Relaxed point defects in Sn3O4F4 (C2/c)

Each is one defect in a periodic cell, named by the atoms that it adds and removes. Nearby atoms may have rearranged, and its site needn't be the most stable one. Unless it was free, the lattice is the bulk crystal's, which may come from another functional.

One interstitial F atom (F33O32Sn24, charge -1), relaxed in r2SCAN+rVV10:
89
Lattice="-8.3277 2.8508 -5.1544 2.1941 0 -10.3075 0 -11.4033 0" pbc="T T T"
O -5.183 -3.512 -14.824
O -5.21 2.22 -14.812
O -4.987 -6.329 -14.75
O -4.955 -0.62 -14.701
Sn -4.164 -4.784 -13.619
Sn -4.132 0.968 -13.642
F -3.162 -9.105 -12.669
F -3.102 -3.492 -12.701
F -3.277 -6.35 -12.535
F -3.281 -0.579 -12.504
O -5.72 -2.288 -12.278
O -5.758 -7.926 -12.248
O -5.5 -5.199 -12.123
O -5.509 0.576 -12.131
Sn -4.671 -1.042 -11.08
O 0.944 -7.917 -11.012
Sn -4.509 -6.862 -10.98
O 0.981 -2.252 -11.007
O 1.212 -10.788 -10.897
F -1.235 -9.148 -10.66
F -1.268 -3.339 -10.711
F -0.752 -5.789 -10.609
F -1.387 -0.548 -10.467
F -4.455 -8.671 -10.178
F -2.627 -7.179 -10.147
F -3.679 -2.376 -10.15
F -3.891 -5.099 -9.983
F -3.776 0.382 -9.867
O -6.303 -3.523 -9.7
Sn -0.596 -7.457 -9.597
O -5.996 -6.422 -9.553
O -6.047 -0.661 -9.598
O -6.648 1.98 -9.55
Sn -0.394 -1.871 -9.522
Sn 1.865 -10.437 -8.986
Sn 1.901 -4.788 -9.021
O 0.395 -9.114 -8.489
Sn -5.251 -4.759 -8.513
O 0.441 -3.479 -8.464
Sn -5.223 0.973 -8.543
O 0.648 -6.354 -8.365
O 0.641 -0.62 -8.318
F -1.795 -2.321 -8.106
F -1.762 -7.925 -7.966
F -1.922 -5.168 -7.966
F -1.977 0.597 -7.897
F -4.259 -9.147 -7.508
F -4.173 -3.516 -7.547
F -4.4 -0.559 -7.359
F -4.383 -6.293 -7.348
O -6.72 -2.326 -7.162
O -6.84 -7.963 -7.094
Sn -0.91 -9.531 -6.962
O -6.631 -5.15 -7.016
Sn -0.948 -3.864 -6.96
O -6.631 0.576 -7.012
Sn 1.373 -6.716 -6.467
Sn 1.363 -0.96 -6.416
Sn -5.779 -6.71 -5.916
O -0.122 -2.279 -5.91
Sn -5.804 -0.992 -5.936
O 0.103 -10.799 -5.762
O -0.065 -7.996 -5.823
O 0.125 -5.123 -5.789
F -2.307 -9.143 -5.498
F -2.316 -3.462 -5.501
F -2.489 -6.311 -5.376
F -2.494 -0.624 -5.331
F -4.777 -2.273 -4.965
F -4.767 -8 -4.943
F -4.959 -5.17 -4.772
F -4.951 0.567 -4.787
Sn -1.488 -7.588 -4.374
Sn -1.453 -1.897 -4.362
Sn 0.813 -4.788 -3.868
Sn 0.775 -10.487 -3.845
O -0.636 -9.144 -3.266
O -0.619 -3.461 -3.279
O -0.438 -6.333 -3.188
O -0.582 -0.554 -3.109
F -2.875 -7.984 -2.931
F -2.998 -5.106 -2.875
F -2.862 -2.323 -2.936
F -3.116 0.648 -2.743
Sn -2.018 -9.535 -1.774
Sn -2.045 -3.87 -1.775
Sn 0.269 -6.672 -1.279
Sn 0.247 -0.966 -1.269
O -0.698 -4.924 -0.71

One interstitial F atom (F33O32Sn24, charge +1), loosely relaxed in r2SCAN+rVV10:
89
Lattice="-8.3277 2.8508 -5.1544 2.1941 0 -10.3075 0 -11.4033 0" pbc="T T T"
O -5.194 -3.506 -14.85
Sn -6.254 -7.593 -14.14
Sn -3.979 -4.736 -13.803
Sn -4.095 0.921 -13.665
F -3.044 -9.204 -12.723
F -3.292 -6.285 -12.551
F -3.192 -3.479 -12.624
F -3.291 -0.647 -12.533
O -5.536 -5.176 -12.258
O -5.787 -2.3 -12.292
O -5.532 -8.088 -12.249
O -5.519 0.525 -12.204
Sn -6.932 1.867 -11.608
Sn -4.702 -1.038 -11.103
O 0.984 -7.956 -10.971
Sn -4.57 -6.813 -11.047
F -1.32 -8.98 -10.814
F -1.219 -3.35 -10.679
F -1.502 -6.137 -10.589
F -1.34 -0.489 -10.475
F -3.891 -5.092 -10.107
F -3.696 -2.327 -10.131
F -3.509 -7.965 -9.971
F -3.851 0.529 -9.983
O -6.347 -3.491 -9.765
Sn -0.526 -7.466 -9.651
O -6.033 -6.329 -9.663
O -6.241 2.233 -9.711
O -6.085 -0.623 -9.615
Sn -0.333 -1.817 -9.549
Sn 1.893 -4.759 -9.048
F -0.043 -9.513 -8.825
Sn -5.238 -4.706 -8.594
O 0.458 -3.426 -8.465
Sn -5.211 0.946 -8.522
O 0.561 -6.298 -8.411
O 0.754 -0.568 -8.355
F -1.709 -7.952 -8.068
F -1.748 -2.207 -8.121
F -1.968 -5.07 -7.987
F -2.051 0.537 -7.863
O 1.631 -8.677 -7.829
F -4.191 -9.158 -7.556
F -4.224 -3.418 -7.625
F -4.333 -6.257 -7.504
F -4.387 -0.616 -7.397
O -6.773 -7.954 -7.162
O -6.589 -5.118 -7.071
O -6.837 -2.261 -7.142
Sn -0.972 -3.778 -6.995
O -6.599 0.577 -7.035
Sn -1.056 -9.573 -6.901
Sn 1.21 -6.623 -6.493
Sn -8.021 1.91 -6.451
Sn -5.664 -6.705 -6.036
Sn -5.771 -1.013 -5.954
O -0.163 -7.987 -5.882
O -0.097 -2.238 -5.879
O 0.175 -10.762 -5.838
O 0.042 -5.065 -5.794
F -2.349 -3.373 -5.543
F -2.384 -9.158 -5.445
F -2.493 -6.301 -5.389
F -2.451 -0.532 -5.353
F -4.672 -7.964 -5.008
F -4.804 -2.336 -4.967
F -4.809 -5.11 -4.927
F -4.909 0.503 -4.808
O -7.295 2.214 -4.551
O -7.003 -6.32 -4.521
O -7.159 -0.631 -4.462
Sn -1.53 -7.581 -4.356
Sn -1.49 -1.86 -4.378
Sn 0.822 -10.458 -3.896
Sn 0.774 -4.756 -3.885
O -0.632 -9.152 -3.286
O -0.663 -3.448 -3.303
O -0.458 -6.325 -3.198
O -0.403 -0.611 -3.209
F -2.869 -7.991 -2.897
F -2.885 -2.271 -2.946
F -3.081 -5.079 -2.796
F -2.985 0.529 -2.741
Sn -2.008 -9.557 -1.775
Sn -2.043 -3.814 -1.804
Sn 0.269 -6.678 -1.306
O -1.163 -2.234 -0.735
O -0.889 -10.751 -0.579
O -1 -5.109 -0.639

One interstitial F atom (F33O32Sn24, charge +3), loosely relaxed in r2SCAN+rVV10:
89
Lattice="-8.3277 2.8508 -5.1544 2.1941 0 -10.3075 0 -11.4033 0" pbc="T T T"
O -5.324 2.366 -14.896
O -5.053 -6.194 -14.789
O -5.132 -3.377 -14.779
Sn -6.399 -1.847 -14.127
Sn -4.244 1.047 -13.752
Sn -4.111 -4.667 -13.61
F -2.875 -9.379 -12.589
F -3.314 -6.286 -12.555
F -3.092 -3.414 -12.602
F -3.263 -0.468 -12.586
O -5.649 -7.942 -12.283
O -5.547 -5.099 -12.164
O -5.704 -2.22 -12.234
O -5.497 0.637 -12.222
Sn -1.006 -10.021 -11.984
Sn -4.653 -6.62 -11.051
Sn -4.631 -0.972 -11.108
F -1.208 -3.31 -10.677
F -1.163 -0.259 -10.694
F 0.968 -7.599 -10.626
F -1.436 -6.224 -10.501
F -1.372 -8.992 -10.368
F -3.393 -2.069 -10.16
F -3.629 -7.931 -10.118
F -3.744 0.621 -10.048
F -3.821 -5.066 -9.939
O -6.144 2.203 -9.751
O -6.018 -6.272 -9.55
O -6.225 -3.431 -9.645
O -5.971 -0.596 -9.598
Sn -0.385 -1.818 -9.545
Sn -0.574 -7.377 -9.271
Sn -7.331 -7.708 -9.03
Sn -7.464 -1.869 -8.995
Sn 1.873 -10.278 -8.925
Sn -5.084 0.961 -8.534
O 0.373 -9.036 -8.364
Sn -5.173 -4.686 -8.446
O 0.491 -3.362 -8.445
O 0.628 -0.481 -8.418
O 0.642 -6.203 -8.226
F -1.737 -2.21 -8.118
F -1.879 -5.134 -7.952
F -1.937 0.669 -7.937
F -1.873 -7.899 -7.833
F -4.17 -9.124 -7.506
F -4.126 -3.392 -7.523
F -4.281 -0.563 -7.37
F -4.364 -6.261 -7.312
O -6.74 -7.989 -7.082
O -6.748 -2.209 -7.104
O -6.521 0.569 -7.061
O -6.576 -5.058 -6.962
Sn -0.895 -3.821 -6.961
Sn -0.984 -9.517 -6.818
Sn 1.368 -0.934 -6.481
Sn -7.967 1.834 -6.524
Sn 1.348 -6.646 -6.351
Sn -7.975 -3.697 -6.363
Sn -5.752 -6.662 -5.882
O -0.044 -2.251 -5.887
Sn -5.676 -0.954 -5.933
O 0.199 -10.768 -5.76
O -0.129 -7.955 -5.708
O 0.109 -5.08 -5.711
F -2.282 -3.436 -5.528
F -2.382 -0.601 -5.49
F -2.296 -9.202 -5.266
F -2.649 -6.396 -5.173
F -4.699 -2.186 -4.874
F -4.985 0.721 -4.807
F -4.931 -7.977 -4.748
F -4.945 -5.119 -4.74
O -7.176 -0.527 -4.512
Sn -1.466 -1.877 -4.406
Sn -1.534 -7.584 -4.203
O -0.608 -3.44 -3.271
O -0.562 -9.333 -3.189
O -0.315 -0.669 -3.244
F -2.975 0.29 -3.192
O -0.404 -6.368 -3.088
F -2.86 -2.319 -2.976
F -3.004 -5.192 -2.696
F -2.767 -8.244 -2.641
O -0.417 -9.215 -1.795
Sn -2.023 -3.817 -1.813
O -1.166 -10.276 -1.081
O -1.24 -2.091 -0.77
O -0.917 -4.981 -0.592

One interstitial F atom (F33O32Sn24, atomic moments summing to 0.9 μB), loosely relaxed in r2SCAN+rVV10:
89
Lattice="-8.3277 2.8508 -5.1544 2.1941 0 -10.3075 0 -11.4033 0" pbc="T T T"
O -5.182 -3.485 -14.843
O -5.187 2.229 -14.818
O -4.976 -0.618 -14.696
Sn -4.145 -4.743 -13.648
Sn -4.125 0.969 -13.641
F -3.125 -3.453 -12.684
F -3.133 -9.145 -12.638
F -3.289 -6.316 -12.593
F -3.288 -0.58 -12.502
O -5.728 -7.936 -12.258
O -5.738 -2.269 -12.272
O -5.5 -5.169 -12.147
O -5.508 0.592 -12.125
Sn -4.679 -1.033 -11.08
O 0.936 -7.93 -11.016
Sn -4.552 -6.769 -11.037
O 0.99 -2.237 -11.029
F -1.259 -3.352 -10.708
F -1.226 -9.187 -10.632
F -0.912 -5.865 -10.515
F -1.393 -0.543 -10.486
F -2.77 -7.327 -10.289
F -3.682 -2.337 -10.114
F -4.584 -8.595 -10.011
F -3.867 -5.088 -9.97
F -3.793 0.423 -9.871
O -6.298 -3.502 -9.695
Sn -0.553 -7.509 -9.576
O -6.016 -6.354 -9.589
O -6.056 -0.645 -9.575
O -6.46 2.063 -9.581
Sn -0.4 -1.867 -9.543
Sn 1.891 -10.426 -9.011
Sn 1.879 -4.79 -9.021
O 0.411 -9.126 -8.472
Sn -5.23 -4.729 -8.506
O 0.444 -3.458 -8.463
O 0.654 -6.362 -8.354
O 0.65 -0.602 -8.361
Sn -5.172 0.862 -8.443
F -1.776 -2.297 -8.094
F -1.797 -7.968 -8.027
F -1.935 -5.164 -7.944
F -1.953 0.565 -7.884
F -4.232 -9.217 -7.452
F -4.172 -3.491 -7.519
F -4.387 -6.298 -7.379
F -4.378 -0.66 -7.302
O -6.806 -7.963 -7.114
O -6.761 -2.319 -7.142
Sn -0.916 -9.537 -6.952
O -6.633 -5.147 -7.034
Sn -0.94 -3.857 -6.97
O -6.619 0.542 -6.99
Sn 1.365 -6.703 -6.457
Sn 1.345 -0.957 -6.482
Sn -8.05 1.886 -6.426
Sn -5.762 -6.696 -5.923
O -0.091 -2.267 -5.887
Sn -5.811 -1.044 -5.884
O 0.151 -10.795 -5.756
O -0.09 -7.984 -5.834
O 0.119 -5.111 -5.784
F -2.313 -9.148 -5.501
F -2.316 -3.442 -5.522
F -2.518 -6.299 -5.368
F -2.465 -0.58 -5.331
F -4.768 -7.994 -4.942
F -4.76 -2.306 -4.92
F -4.95 -5.14 -4.802
F -4.947 0.534 -4.777
O -7.179 -6.299 -4.464
Sn -1.516 -7.58 -4.377
Sn -1.479 -1.902 -4.382
Sn 0.798 -4.79 -3.864
Sn 0.792 -10.408 -3.838
O -0.659 -9.141 -3.268
O -0.637 -3.463 -3.293
O -0.451 -6.336 -3.192
O -0.403 -0.632 -3.204
F -2.899 -8.008 -2.934
F -2.861 -2.291 -2.938
F -3.031 -5.109 -2.825
F -3.027 0.565 -2.764
Sn -2.042 -9.538 -1.777
Sn -2.043 -3.847 -1.791
Sn 0.252 -6.681 -1.285
O -0.798 -4.978 -0.688
O -0.953 -10.786 -0.624

One interstitial F atom (F33O32Sn24, charge +2, atomic moments summing to 0.9 μB), loosely relaxed in r2SCAN+rVV10:
89
Lattice="-8.3277 2.8508 -5.1544 2.1941 0 -10.3075 0 -11.4033 0" pbc="T T T"
O -5.178 -3.505 -14.862
Sn -6.224 -7.65 -14.216
Sn -3.9 -4.695 -13.852
Sn -4.079 0.909 -13.673
O -6.512 -5.748 -12.826
F -3.174 -9.131 -12.678
F -3.184 -3.451 -12.619
F -3.337 -6.274 -12.55
F -3.293 -0.636 -12.524
O -5.838 -2.257 -12.28
O -5.645 -7.922 -12.243
O -5.48 -4.985 -12.241
O -5.508 0.576 -12.197
Sn -4.717 -1.013 -11.102
O 0.99 -7.989 -10.975
Sn -4.484 -6.853 -10.985
O 1.166 -5.137 -10.942
F -1.276 -9.078 -10.761
F -1.228 -3.366 -10.678
F -1.544 -6.2 -10.606
F -1.308 -0.495 -10.492
F -3.862 -5.109 -10.092
F -3.74 -2.339 -10.147
F -3.467 -8.073 -9.963
F -3.839 0.516 -9.969
Sn -0.527 -7.501 -9.672
O -6.01 -6.319 -9.7
O -6.374 -3.469 -9.739
O -6.216 2.257 -9.734
Sn -0.329 -1.837 -9.559
O -6.104 -0.598 -9.619
Sn 1.891 -4.768 -9.058
F 0.138 -9.472 -8.726
Sn -5.245 -4.695 -8.599
O 0.442 -3.452 -8.462
Sn -5.205 0.951 -8.524
O 0.633 -6.422 -8.42
O 0.79 -0.595 -8.38
F -1.704 -8.004 -8.097
F -1.768 -2.205 -8.147
F -1.894 -5.133 -7.98
F -2.005 0.542 -7.931
F -4.189 -3.444 -7.627
F -4.181 -9.17 -7.538
F -4.342 -6.271 -7.531
F -4.382 -0.623 -7.398
O -6.768 -7.972 -7.183
O -6.594 -5.132 -7.085
O -6.837 -2.269 -7.129
Sn -1.016 -3.75 -6.995
O -6.592 0.555 -7.047
Sn -1.102 -9.581 -6.872
Sn 1.369 -0.976 -6.455
Sn -8.02 1.872 -6.485
Sn 1.138 -6.539 -6.438
Sn -5.668 -6.724 -6.056
Sn -5.755 -1.027 -5.951
O -0.181 -7.979 -5.883
O -0.128 -2.219 -5.888
O 0.148 -10.762 -5.835
O -0.01 -5.017 -5.755
F -2.383 -3.354 -5.543
F -2.414 -9.153 -5.423
F -2.511 -6.314 -5.402
F -2.474 -0.521 -5.37
F -4.691 -7.958 -4.986
F -4.781 -5.125 -4.979
F -4.816 -2.366 -4.949
F -4.896 0.495 -4.805
O -7.263 2.194 -4.587
O -7.013 -6.3 -4.517
O -7.151 -0.641 -4.461
Sn -1.517 -1.844 -4.379
Sn -1.55 -7.57 -4.342
Sn 0.829 -10.449 -3.911
Sn 0.762 -4.723 -3.851
O -0.629 -9.148 -3.299
O -0.686 -3.432 -3.296
O -0.482 -6.307 -3.187
O -0.406 -0.604 -3.227
F -2.88 -8.001 -2.877
F -2.897 -2.26 -2.937
F -3.143 -5.065 -2.798
F -3.03 0.549 -2.769
Sn -1.999 -9.583 -1.798
Sn -2.061 -3.826 -1.809
Sn 0.264 -6.692 -1.308
O -1.155 -2.262 -0.736
O -0.881 -10.784 -0.618
